Relaxed surfaces of IrRe (Pmma)

Miller indices refer to the conventional cell with roughly a = 4.4 Å, b = 2.8 Å, c = 4.8 Å. A slab's termination, or an adsorbate's site, needn't be the most stable one. Unless it was free, the lattice is the bulk crystal's, which may come from another functional.

A (100) slab (8 Ir and 8 Re atoms), relaxed in r2SCAN:
16
Lattice="2.7222 0 0 0 4.8106 0 0 0 29.7996" pbc="T T F"
Ir 1.361 0.881 7.311
Re 0 3.171 7.332
Re 0 1.627 9.408
Ir 1.361 4.03 9.448
Ir 1.361 0.82 11.624
Re 0 3.201 11.623
Re 0 1.62 13.817
Ir 1.361 4.013 13.808
Ir 1.361 0.798 15.992
Re 0 3.191 15.983
Re 0 1.609 18.176
Ir 1.361 3.991 18.176
Ir 1.361 0.781 20.351
Re 0 3.183 20.392
Re 0 1.639 22.468
Ir 1.361 3.93 22.488

A (001) slab (6 Ir and 6 Re atoms), relaxed in r2SCAN:
12
Lattice="2.7222 0 0 0 4.3656 0 0 0 27.3456" pbc="T T F"
Ir 1.361 1.091 7.403
Re 0 3.274 8.044
Re 0 1.091 9.638
Ir 1.361 3.274 10.458
Ir 1.361 1.091 12.081
Re 0 3.274 12.886
Re 0 1.091 14.459
Ir 1.361 3.274 15.265
Ir 1.361 1.091 16.888
Re 0 3.274 17.708
Re 0 1.091 19.302
Ir 1.361 3.274 19.942

A (011) slab (14 Ir and 14 Re atoms), relaxed in r2SCAN:
28
Lattice="4.3656 0 0 0 5.5274 0 0 0 29.5262" pbc="T T F"
Re 1.091 2.74 7.384
Ir 1.091 5.51 7.38
Ir 3.274 1.455 8.019
Re 3.274 4.16 8.057
Re 1.091 1.4 9.602
Ir 1.091 4.164 9.658
Ir 3.274 0.027 10.43
Re 3.274 2.772 10.362
Re 1.091 0.073 12.021
Ir 1.091 2.813 11.994
Re 3.274 1.429 12.784
Ir 3.274 4.219 12.788
Ir 1.091 1.481 14.368
Re 1.091 4.248 14.378
Re 3.274 0.103 15.148
Ir 3.274 2.87 15.158
Ir 1.091 0.132 16.738
Re 1.091 2.922 16.742
Ir 3.274 1.539 17.532
Re 3.274 4.278 17.506
Ir 1.091 4.324 19.096
Re 1.091 1.579 19.165
Ir 3.274 0.187 19.869
Re 3.274 2.951 19.925
Re 1.091 0.191 21.47
Ir 1.091 2.897 21.507
Re 3.274 1.611 22.142
Ir 3.274 4.369 22.147

A (101) slab (10 Ir and 10 Re atoms), relaxed in r2SCAN:
20
Lattice="2.7222 0 0 0 6.4961 0 0 0 30.1237" pbc="T T F"
Re 0 0.14 7.452
Ir 1.361 2.155 8.377
Ir 1.361 4.882 8.844
Re 0 0.425 9.907
Re 0 3.109 10.493
Ir 1.361 5.156 11.572
Ir 1.361 1.335 12.097
Re 0 3.392 13.171
Re 0 6.019 13.713
Ir 1.361 1.599 14.798
Ir 1.361 4.268 15.326
Re 0 6.345 16.411
Re 0 2.475 16.953
Ir 1.361 4.533 18.026
Ir 1.361 0.711 18.551
Re 0 2.759 19.631
Re 0 5.443 20.217
Ir 1.361 0.985 21.28
Ir 1.361 3.713 21.747
Re 0 5.728 22.672
